Relaxed structures from a DFT study of an O vacancy near the interface of orthorhombic Hf0.5Zr0.5O2(100) on amorphous SiO2

They can include metastable forms and reference structures, such as a clean host or a free molecule. Learned potentials proposed many of the starting structures, and made any amorphous part.

A periodic cell (Hf25O173Si37Zr25, charge +1, net moment 1 μB), relaxed in HSE06:
260
Lattice="11.3069 0 0 0.0483 11.343 0 0 0 25.8547" pbc="T T T"
O 8.647 5.808 -0.002
O 9.68 7.912 0.013
O 2.948 5.975 0.077
O 11.146 10.222 0.053
O 6.699 1.304 0.166
O 4.971 7.695 0.235
O 9.252 2.027 0.274
O 5.201 4.231 0.312
O 0.395 6.792 0.292
O 7.275 8.896 0.278
O 2.394 10.91 0.353
Zr 2.314 1.801 0.965
Hf 1.201 5.042 1.017
Hf 3.538 9.287 1.025
Zr 9.229 4.128 1.051
Zr 11.275 8.563 1.207
Zr 6.758 10.787 1.222
Zr 4.661 5.873 1.279
Hf 10.394 0.591 1.433
Hf 8.205 7.393 1.389
Hf 5.759 2.782 1.455
O 8.697 10.828 1.706
O 4.141 1.637 1.829
O 10.968 3.797 1.897
O 6.57 6.257 1.896
O 1.851 8.48 1.869
O 7.598 3.354 2.29
O 5.299 10.086 2.365
O 0.853 1.071 2.453
O 1.994 3.349 2.496
O 3.08 5.558 2.526
O 8.872 5.604 2.611
O 4.141 7.88 2.637
O 9.872 7.929 2.553
O 6.397 1.031 2.745
O 10.942 10.242 2.683
O 0.672 6.214 2.926
O 9.735 1.712 3.04
O 5.205 4.126 2.971
O 7.483 8.664 2.975
O 2.97 10.745 3.015
Zr 7.036 5.143 3.65
Zr 2.4 7.342 3.613
Zr 4.52 0.483 3.651
Zr 0.234 2.839 3.661
Zr 9.212 9.668 3.74
Hf 5.64 8.584 3.945
Hf 7.913 1.8 4.005
Hf 3.369 4.089 4.007
Hf 10.284 6.314 4.036
Hf 1.205 10.865 3.982
O 3.51 2.014 4.484
O 10.343 4.262 4.526
O 5.817 6.543 4.469
O 1.226 8.797 4.482
O 8.091 11.122 4.511
O 0.483 1.267 5.021
O 7.279 3.552 4.985
O 5.054 10.33 5.011
O 2.735 5.814 5.064
O 9.553 8.09 5.056
O 1.653 3.544 5.241
O 8.447 5.822 5.219
O 3.926 8.078 5.244
O 6.181 1.289 5.345
O 10.697 10.37 5.274
O 6.965 8.835 5.643
O 9.161 2.031 5.713
O 4.67 4.274 5.688
O 0.18 6.545 5.71
O 2.481 11.102 5.674
Zr 2.288 1.795 6.297
Zr 9.082 4.078 6.296
Zr 4.55 6.344 6.278
Zr 0.049 8.633 6.286
Zr 6.832 10.888 6.295
Hf 10.331 0.634 6.617
Hf 8.089 7.429 6.598
Hf 3.626 9.678 6.61
Hf 5.815 2.882 6.654
Hf 1.33 5.138 6.66
O 6.395 6.254 7.1
O 1.898 8.584 7.119
O 4.106 1.762 7.191
O 10.913 4 7.164
O 8.651 10.85 7.169
O 0.798 1.135 7.581
O 9.867 7.96 7.631
O 5.379 10.243 7.639
O 7.588 3.442 7.678
O 3.11 5.676 7.657
O 8.741 5.694 7.835
O 11.002 10.225 7.827
O 1.956 3.403 7.934
O 4.243 7.99 7.854
O 6.489 1.168 7.981
O 0.732 6.283 8.327
O 7.493 8.587 8.302
O 3.042 10.84 8.347
O 9.742 1.778 8.394
O 5.213 3.976 8.4
Zr 6.912 5.222 8.908
Zr 2.478 7.437 8.878
Zr 9.196 9.743 8.89
Zr 4.721 0.643 8.966
Zr 0.153 2.89 8.952
Hf 1.2 10.826 9.147
Hf 10.184 6.421 9.178
Hf 7.907 1.929 9.348
Hf 5.68 8.71 9.286
Hf 3.401 4.033 9.355
O 1.193 8.776 9.641
O 5.687 6.62 9.67
O 10.296 4.364 9.816
O 3.517 1.975 9.989
O 8.284 11.289 9.959
O 0.616 1.224 10.09
O 2.714 5.832 10.235
O 9.58 8.163 10.218
O 5.144 10.474 10.235
O 7.286 3.711 10.387
O 8.393 5.978 10.392
O 10.695 10.386 10.36
O 3.872 8.205 10.53
O 6.176 1.459 10.63
O 1.587 3.549 10.619
O 7.008 8.972 10.92
O 4.647 4.316 11.035
O 11.296 6.565 10.997
O 9.144 2.222 11.125
O 2.248 10.854 11.107
Zr 4.433 6.413 11.438
Zr 0.104 8.674 11.441
Zr 2.152 1.554 11.513
Zr 9.018 4.286 11.489
Hf 9.962 0.42 11.665
Zr 6.71 10.972 11.686
Hf 1.207 5.276 11.847
Hf 8.211 7.569 11.826
Hf 5.88 3.055 12.114
O 6.359 6.4 12.139
O 1.795 8.25 12.272
Hf 3.325 9.511 12.319
O 10.843 4.002 12.5
O 0.25 1.495 12.588
O 8.426 11.142 12.583
O 2.981 5.833 12.818
O 9.868 8.196 12.868
O 10.934 10.34 12.937
O 3.437 0.998 12.963
O 8.755 5.819 12.979
O 6.049 1.279 13.136
O 5.139 10.408 13.078
O 7.43 3.83 13.212
O 4.594 7.761 13.163
O 1.871 3.285 13.261
Si 0.259 2.881 13.399
O 7.263 8.311 13.505
O 4.505 3.43 13.562
Si 6.084 7.261 13.555
Si 4.757 0.517 13.785
O 0.78 5.86 13.761
Si 10.308 9.286 14.015
Si 7.791 5.173 14.138
O 2.678 9.868 14.173
Si 2.253 6.137 14.314
Si 3.14 3.519 14.379
O 6.467 6.046 14.597
O 11.015 2.681 14.849
O 0.282 8.73 14.807
O 9.175 9.588 15.125
O 2.873 4.901 15.158
O 2.506 7.454 15.187
Si 1.846 8.94 15.184
O 4.719 0.669 15.409
O 2.843 2.366 15.475
O 8.663 4.989 15.478
O 0.326 0.289 15.967
Si 11.041 1.769 16.18
Si 4.069 1.826 16.376
O 9.494 7.343 16.456
O 9.488 1.595 16.575
O 5.043 3.125 16.555
Si 9.191 8.931 16.623
Si 9.381 5.758 16.726
O 1.752 9.56 16.696
O 10.776 5.004 17.052
Si 0.511 10.5 17.143
O 0.531 2.634 17.285
O 7.471 3.029 17.372
O 7.769 9.13 17.422
O 10.424 9.678 17.384
Si 6.011 3.539 17.782
O 3.623 1.397 17.881
Si 8.702 2.142 17.867
Si 11.075 3.8 18.108
O 8.596 5.539 18.104
O 6.062 5.114 18.177
O 0.74 0.013 18.494
O 8.149 0.875 18.681
O 9.738 3.073 18.704
Si 7.071 8.885 18.891
Si 7.31 5.776 19.011
O 5.52 2.702 19.073
O 5.463 9.05 19.187
O 0.67 4.309 19.32
O 7.29 7.348 19.286
Si 4.198 1.823 19.355
O 1.285 6.87 19.682
O 7.799 9.91 19.908
Si 8.466 0.004 19.994
O 0.636 9.371 20.018
Si 0.323 10.934 19.982
O 4.615 0.491 20.143
O 10.075 11.162 20.2
O 3.272 2.64 20.424
O 7.451 5.027 20.432
Si 1.165 5.407 20.361
O 3.112 8.644 20.453
Si 1.561 8.202 20.561
Si 4.713 8.768 20.616
O 2.628 5.074 20.93
O 1.012 0.429 21.136
O 7.954 0.855 21.246
O 5.073 4.321 21.271
O 5.282 7.44 21.351
Si 3.552 3.884 21.457
Si 4.648 0.136 21.723
Si 6.586 4.586 21.716
O 0.182 5.495 21.651
O 5.056 9.918 21.711
O 1.009 7.937 22.068
O 7.228 3.227 22.303
O 3.246 0.38 22.436
Si 7.215 1.623 22.409
O 5.718 1.047 22.524
Si 1.672 0.628 22.579
Si 0.443 6.604 22.808
O 6.535 5.744 22.853
Si 5.53 7.016 22.89
O 3.331 3.656 23.058
O 1.377 2.095 23.203
O 4.134 6.703 23.621
O 10.405 6.71 23.693
O 1.166 10.894 23.673
O 8.064 1.313 23.776
O 1.641 6.227 23.811
O 6.236 8.202 23.767
Si 2.487 2.832 24.169
Si 2.859 6.943 24.606
O 3.291 1.735 25.024
O 2.698 8.458 25.145
Si 7.925 2.005 25.203
Si 5.917 8.705 25.248
Si 10.216 6.391 25.281
Si 1.074 11.065 25.256
O 1.864 3.559 25.554
O 10.736 4.792 25.581
O 5.245 10.147 25.591
O 0.504 1.188 25.78

A periodic cell (Hf25O173Si37Zr25), relaxed in HSE06:
260
Lattice="11.3069 0 0 0.0483 11.343 0 0 0 25.8547" pbc="T T T"
O 9.707 7.988 0.029
O 11.179 10.228 0.041
O 2.927 5.938 0.122
O 6.79 1.021 0.173
O 4.978 7.613 0.239
O 7.274 8.847 0.243
O 5.136 4.16 0.315
O 0.39 6.805 0.303
O 2.409 10.908 0.371
Zr 2.398 1.793 0.979
Zr 9.128 4.231 1.016
Hf 1.13 4.992 0.966
Hf 3.558 9.273 1.029
Zr 11.296 8.59 1.22
Hf 6.01 2.731 1.296
Zr 4.688 5.786 1.286
Zr 6.825 10.674 1.275
Hf 10.399 0.562 1.407
Hf 8.224 7.429 1.413
O 4.258 1.67 1.761
O 10.912 3.691 1.81
O 8.775 10.68 1.785
O 6.598 6.236 1.891
O 1.864 8.467 1.885
O 0.886 1.094 2.44
O 5.298 10.107 2.399
O 2.003 3.393 2.454
O 7.666 3.369 2.461
O 3.162 5.586 2.6
O 8.874 5.648 2.608
O 9.9 7.942 2.577
O 6.481 1.033 2.74
O 4.147 7.929 2.659
O 11.014 10.245 2.684
O 5.264 4.103 2.943
O 0.684 6.158 2.92
O 9.731 1.649 3.011
O 7.468 8.698 2.97
O 3 10.815 3.012
Zr 4.59 0.538 3.597
Zr 0.243 2.848 3.597
Zr 2.421 7.334 3.607
Zr 7.029 5.137 3.663
Zr 9.251 9.705 3.736
Hf 7.93 1.836 4.028
Hf 3.424 4.094 3.993
Hf 10.302 6.318 4.033
Hf 5.632 8.614 3.961
Hf 1.245 10.898 3.97
O 3.517 2.015 4.459
O 10.337 4.255 4.505
O 5.818 6.56 4.48
O 1.252 8.808 4.489
O 8.108 11.129 4.537
O 0.494 1.294 5.003
O 5.058 10.371 5.018
O 7.286 3.58 5.067
O 2.76 5.826 5.093
O 9.568 8.104 5.065
O 1.675 3.561 5.223
O 8.472 5.838 5.228
O 6.195 1.314 5.339
O 3.94 8.1 5.263
O 10.715 10.389 5.27
O 9.185 2.049 5.727
O 4.691 4.284 5.692
O 0.199 6.552 5.709
O 6.967 8.847 5.663
O 2.467 11.112 5.703
Zr 2.305 1.815 6.272
Zr 9.102 4.099 6.296
Zr 4.57 6.362 6.277
Zr 0.075 8.648 6.268
Zr 6.849 10.906 6.285
Hf 10.357 0.648 6.606
Hf 1.363 5.145 6.648
Hf 8.114 7.447 6.593
Hf 3.643 9.703 6.606
Hf 5.848 2.903 6.662
O 6.419 6.264 7.11
O 1.916 8.597 7.131
O 4.123 1.776 7.185
O 10.939 4.013 7.164
O 8.669 10.869 7.18
O 0.817 1.159 7.574
O 9.891 7.979 7.638
O 5.398 10.261 7.645
O 7.622 3.458 7.714
O 3.137 5.686 7.674
O 8.767 5.715 7.843
O 11.027 10.242 7.823
O 1.98 3.419 7.935
O 4.263 8.008 7.864
O 6.511 1.187 7.981
O 0.755 6.296 8.329
O 7.517 8.601 8.316
O 9.767 1.789 8.407
O 5.238 3.992 8.411
O 3.064 10.855 8.361
Zr 0.173 2.905 8.942
Zr 6.938 5.243 8.91
Zr 2.495 7.453 8.874
Zr 9.221 9.761 8.882
Zr 4.737 0.663 8.956
Hf 1.218 10.843 9.14
Hf 10.21 6.442 9.177
Hf 7.928 1.951 9.349
Hf 5.699 8.73 9.283
Hf 3.421 4.056 9.35
O 1.212 8.793 9.649
O 5.706 6.639 9.68
O 10.32 4.38 9.825
O 3.54 1.993 9.995
O 8.307 11.306 9.973
O 0.649 1.242 10.086
O 2.733 5.85 10.244
O 9.603 8.182 10.226
O 5.167 10.495 10.236
O 7.306 3.732 10.404
O 8.418 5.996 10.398
O 10.717 10.405 10.361
O 3.893 8.226 10.541
O 6.198 1.481 10.63
O 1.611 3.565 10.63
O 7.023 8.987 10.934
O 4.665 4.333 11.042
O 11.318 6.581 11.005
O 9.163 2.239 11.134
O 2.268 10.87 11.113
Zr 4.455 6.431 11.439
Zr 0.125 8.692 11.442
Zr 2.174 1.571 11.511
Zr 9.043 4.303 11.492
Hf 9.971 0.433 11.664
Zr 6.731 10.992 11.68
Hf 1.226 5.288 11.848
Hf 8.231 7.585 11.828
Hf 5.902 3.074 12.11
O 6.383 6.41 12.146
O 1.814 8.27 12.281
Hf 3.347 9.529 12.311
O 10.863 4.011 12.517
O 0.266 1.506 12.587
O 8.443 11.156 12.594
O 3.001 5.841 12.821
O 9.888 8.208 12.876
O 10.948 10.355 12.943
O 3.455 1.011 12.971
O 8.777 5.832 12.988
O 6.069 1.295 13.131
O 5.16 10.422 13.077
O 7.449 3.842 13.224
O 4.616 7.77 13.17
O 1.887 3.284 13.285
Si 0.274 2.884 13.41
O 7.287 8.319 13.518
O 4.523 3.438 13.569
Si 6.106 7.271 13.56
Si 4.78 0.532 13.783
O 0.801 5.868 13.768
Si 10.328 9.298 14.021
Si 7.811 5.186 14.144
O 2.707 9.879 14.175
Si 2.276 6.142 14.315
Si 3.162 3.521 14.392
O 6.486 6.056 14.604
O 0.305 8.745 14.81
O 11.02 2.669 14.859
O 9.2 9.596 15.141
O 2.893 4.908 15.165
O 2.529 7.46 15.186
Si 1.873 8.947 15.177
O 4.758 0.684 15.41
O 2.88 2.376 15.503
O 8.678 5.004 15.491
O 0.353 0.294 15.984
Si 11.057 1.768 16.199
Si 4.117 1.835 16.389
O 9.526 7.35 16.462
O 9.512 1.581 16.62
O 5.083 3.144 16.56
Si 9.222 8.937 16.638
Si 9.402 5.766 16.739
O 1.787 9.56 16.693
O 10.796 5.007 17.056
Si 0.549 10.496 17.15
O 0.551 2.64 17.297
O 7.51 3.057 17.375
O 10.46 9.678 17.393
O 7.808 9.127 17.454
Si 6.049 3.571 17.784
O 3.703 1.385 17.898
Si 8.721 2.157 17.901
Si 11.1 3.811 18.12
O 8.631 5.565 18.127
O 6.102 5.147 18.178
O 0.847 11.333 18.506
O 8.136 0.921 18.738
O 9.765 3.091 18.724
Si 7.113 8.896 18.929
Si 7.344 5.788 19.042
O 5.561 2.745 19.078
O 5.501 9.056 19.21
O 0.696 4.329 19.327
O 7.333 7.36 19.339
Si 4.268 1.832 19.375
O 1.335 6.879 19.693
O 7.836 9.933 19.934
Si 8.482 0.041 20.043
O 0.604 9.348 20.04
Si 0.345 10.923 19.987
O 4.741 0.537 20.189
O 10.104 11.21 20.174
O 3.3 2.638 20.412
O 7.471 5.008 20.445
Si 1.199 5.418 20.375
O 3.123 8.709 20.429
Si 1.589 8.218 20.569
Si 4.726 8.785 20.631
O 2.658 5.066 20.938
O 1.06 0.391 21.137
O 7.997 0.854 21.32
O 5.103 4.293 21.289
O 5.235 7.43 21.36
Si 3.578 3.869 21.464
Si 6.618 4.554 21.742
O 0.208 5.521 21.658
O 5.085 9.924 21.727
Si 4.729 0.155 21.769
O 1.086 7.939 22.088
O 7.267 3.212 22.337
O 3.298 0.415 22.421
Si 7.3 1.612 22.536
Si 1.719 0.62 22.577
O 5.796 1.014 22.622
O 6.545 5.743 22.845
Si 0.476 6.621 22.825
Si 5.509 6.988 22.893
O 3.34 3.639 23.057
O 1.38 2.091 23.168
O 4.129 6.643 23.641
O 10.431 6.778 23.689
O 1.229 10.893 23.681
O 8.188 1.305 23.848
O 1.643 6.202 23.843
O 6.2 8.188 23.757
Si 2.478 2.816 24.156
Si 2.87 6.902 24.65
O 3.268 1.699 24.994
O 2.715 8.426 25.161
Si 10.221 6.465 25.28
Si 5.891 8.648 25.253
Si 1.101 11.09 25.261
Si 8.28 1.614 25.44
O 1.855 3.544 25.524
O 10.697 4.835 25.563
O 5.203 10.066 25.634
O 7.798 3.184 25.745
O 0.511 1.203 25.781
O 8.649 5.929 25.83

A periodic cell (Hf25O173Si37Zr25, charge -1, net moment 1 μB), relaxed in HSE06:
260
Lattice="11.3069 0 0 0.0483 11.343 0 0 0 25.8547" pbc="T T T"
O 9.704 7.954 0.029
O 11.156 10.222 0.015
O 6.716 1.018 0.147
O 2.941 5.942 0.104
O 4.976 7.596 0.225
O 5.109 4.154 0.312
O 0.389 6.792 0.324
O 7.274 8.828 0.261
O 2.394 10.893 0.365
Zr 2.385 1.776 0.99
Zr 9.166 4.106 1.01
Hf 1.153 5 0.992
Hf 3.556 9.271 1.017
Zr 11.282 8.607 1.212
Zr 6.828 10.686 1.249
Hf 10.294 0.64 1.321
Hf 6.014 2.725 1.269
Zr 4.681 5.778 1.287
Hf 8.235 7.38 1.411
O 4.256 1.655 1.757
O 8.752 10.694 1.821
O 10.976 3.823 1.918
O 6.586 6.229 1.893
O 1.862 8.475 1.875
O 0.867 1.113 2.425
O 5.3 10.101 2.379
O 2.045 3.365 2.47
O 7.647 3.36 2.46
O 3.129 5.583 2.578
O 8.868 5.63 2.637
O 9.896 7.935 2.572
O 6.486 1.029 2.737
O 4.147 7.924 2.654
O 11.006 10.239 2.685
O 5.251 4.117 2.943
O 0.699 6.212 2.96
O 7.476 8.666 2.986
O 2.991 10.826 3.003
O 9.739 1.68 3.059
Zr 4.588 0.536 3.579
Zr 0.248 2.836 3.598
Zr 7.035 5.131 3.65
Zr 2.41 7.344 3.602
Zr 9.257 9.706 3.719
Hf 5.642 8.607 3.944
Hf 1.22 10.909 3.939
Hf 7.936 1.833 4.023
Hf 3.425 4.092 3.981
Hf 10.296 6.312 4.028
O 3.534 2.014 4.471
O 5.816 6.556 4.484
O 1.261 8.821 4.498
O 8.109 11.126 4.548
O 10.349 4.263 4.552
O 0.503 1.282 5.021
O 5.066 10.366 5.004
O 7.292 3.577 5.07
O 2.767 5.825 5.088
O 9.575 8.099 5.067
O 1.682 3.555 5.235
O 8.462 5.839 5.244
O 6.195 1.312 5.348
O 3.944 8.1 5.266
O 10.709 10.389 5.272
O 4.697 4.284 5.7
O 0.201 6.557 5.726
O 6.964 8.843 5.674
O 2.475 11.111 5.699
O 9.181 2.048 5.75
Zr 2.313 1.804 6.264
Zr 9.11 4.1 6.291
Zr 4.575 6.36 6.263
Zr 0.079 8.648 6.255
Zr 6.853 10.902 6.273
Hf 10.362 0.647 6.6
Hf 1.364 5.144 6.64
Hf 8.12 7.447 6.587
Hf 3.645 9.703 6.59
Hf 5.855 2.903 6.655
O 6.419 6.27 7.121
O 1.919 8.599 7.136
O 4.128 1.781 7.195
O 10.944 4.016 7.186
O 8.67 10.87 7.19
O 0.818 1.161 7.583
O 9.892 7.985 7.645
O 5.395 10.264 7.64
O 7.621 3.461 7.724
O 3.136 5.687 7.674
O 11.032 10.242 7.823
O 1.986 3.419 7.945
O 8.77 5.717 7.85
O 4.265 8.01 7.87
O 6.516 1.188 7.991
O 0.759 6.297 8.339
O 7.519 8.605 8.327
O 9.771 1.788 8.424
O 5.241 3.998 8.418
O 3.066 10.859 8.362
Zr 4.737 0.665 8.947
Zr 0.177 2.907 8.94
Zr 6.939 5.248 8.904
Zr 2.495 7.455 8.864
Zr 9.225 9.763 8.875
Hf 1.22 10.848 9.133
Hf 10.213 6.447 9.173
Hf 7.929 1.956 9.345
Hf 3.423 4.063 9.341
Hf 5.7 8.734 9.276
O 5.707 6.644 9.689
O 1.218 8.797 9.656
O 10.324 4.386 9.835
O 3.547 1.998 10.001
O 8.313 11.309 9.987
O 0.657 1.242 10.091
O 2.738 5.854 10.247
O 9.605 8.186 10.232
O 5.176 10.499 10.234
O 7.306 3.737 10.412
O 8.418 6.002 10.402
O 10.72 10.409 10.36
O 6.203 1.486 10.638
O 1.612 3.569 10.635
O 3.894 8.232 10.553
O 7.02 8.989 10.945
O 4.666 4.337 11.049
O 11.322 6.588 11.008
O 9.162 2.245 11.144
O 2.277 10.873 11.117
Zr 4.46 6.434 11.438
Zr 0.126 8.697 11.437
Zr 2.178 1.576 11.506
Zr 9.046 4.308 11.489
Hf 9.966 0.437 11.658
Zr 6.735 10.996 11.676
Hf 1.23 5.292 11.842
Hf 8.231 7.589 11.826
Hf 5.906 3.078 12.102
O 6.387 6.409 12.152
O 1.81 8.278 12.295
Hf 3.347 9.529 12.306
O 10.865 4.019 12.519
O 0.266 1.509 12.587
O 8.444 11.159 12.602
O 3 5.848 12.822
O 9.889 8.212 12.878
O 10.948 10.362 12.943
O 3.452 1.022 12.978
O 8.78 5.836 12.992
O 6.069 1.3 13.136
O 5.157 10.428 13.076
O 7.451 3.842 13.229
O 4.62 7.768 13.179
O 1.89 3.292 13.284
Si 0.277 2.888 13.404
O 7.291 8.317 13.527
O 4.528 3.445 13.573
Si 6.11 7.27 13.564
Si 4.779 0.537 13.78
O 0.8 5.873 13.768
Si 10.328 9.305 14.016
Si 7.813 5.186 14.142
O 2.711 9.884 14.181
Si 2.274 6.149 14.313
Si 3.164 3.53 14.387
O 6.491 6.056 14.611
O 0.301 8.757 14.817
O 11.03 2.677 14.857
O 9.198 9.602 15.137
O 2.894 4.915 15.165
O 2.522 7.464 15.192
Si 1.872 8.954 15.178
O 4.754 0.686 15.41
O 2.878 2.386 15.501
O 8.683 5.003 15.49
O 0.352 0.298 15.984
Si 11.063 1.776 16.194
Si 4.113 1.84 16.385
O 9.519 7.354 16.465
O 9.516 1.593 16.612
O 5.086 3.142 16.558
Si 9.216 8.942 16.631
Si 9.402 5.768 16.735
O 1.781 9.566 16.699
O 10.799 5.014 17.058
Si 0.541 10.501 17.152
O 0.555 2.647 17.295
O 7.511 3.052 17.38
O 7.798 9.136 17.441
O 10.452 9.682 17.392
Si 6.049 3.566 17.785
O 3.692 1.395 17.894
Si 8.728 2.157 17.898
Si 11.104 3.816 18.12
O 8.629 5.559 18.122
O 6.099 5.143 18.173
O 0.776 0.002 18.506
O 8.157 0.91 18.727
O 9.77 3.092 18.723
Si 7.101 8.899 18.915
Si 7.341 5.789 19.033
O 5.562 2.738 19.077
O 5.49 9.051 19.201
O 0.7 4.331 19.326
O 7.332 7.362 19.314
Si 4.261 1.832 19.373
O 1.338 6.877 19.701
O 7.821 9.932 19.923
Si 8.478 0.033 20.042
O 0.632 9.357 20.03
Si 0.342 10.927 19.994
O 4.724 0.524 20.171
O 10.095 11.178 20.189
O 3.305 2.638 20.419
O 7.469 5.02 20.439
Si 1.198 5.415 20.384
O 3.129 8.689 20.457
Si 1.588 8.213 20.583
Si 4.733 8.781 20.635
O 2.654 5.059 20.947
O 1.044 0.41 21.138
O 7.977 0.855 21.303
O 5.101 4.304 21.279
O 5.268 7.433 21.354
Si 3.581 3.868 21.478
Si 6.616 4.559 21.735
O 0.201 5.516 21.658
O 5.1 9.927 21.719
Si 4.72 0.155 21.757
O 1.051 7.939 22.088
O 7.269 3.215 22.307
O 3.285 0.394 22.401
Si 7.288 1.618 22.526
Si 1.712 0.626 22.581
O 5.775 1.037 22.594
O 6.551 5.739 22.843
Si 0.465 6.611 22.836
Si 5.523 6.99 22.894
O 3.356 3.633 23.068
O 1.392 2.103 23.162
O 4.13 6.651 23.615
O 10.428 6.742 23.707
O 1.222 10.894 23.673
O 8.165 1.309 23.83
O 1.654 6.203 23.827
O 6.219 8.18 23.759
Si 2.487 2.81 24.173
Si 2.879 6.904 24.639
O 3.266 1.677 24.99
O 2.718 8.428 25.142
Si 10.226 6.415 25.305
Si 5.902 8.633 25.26
Si 1.082 11.085 25.259
Si 8.258 1.576 25.44
O 1.879 3.54 25.543
O 10.736 4.793 25.566
O 5.202 10.049 25.613
O 7.739 3.152 25.725
O 0.514 1.207 25.755
O 8.671 5.871 25.848
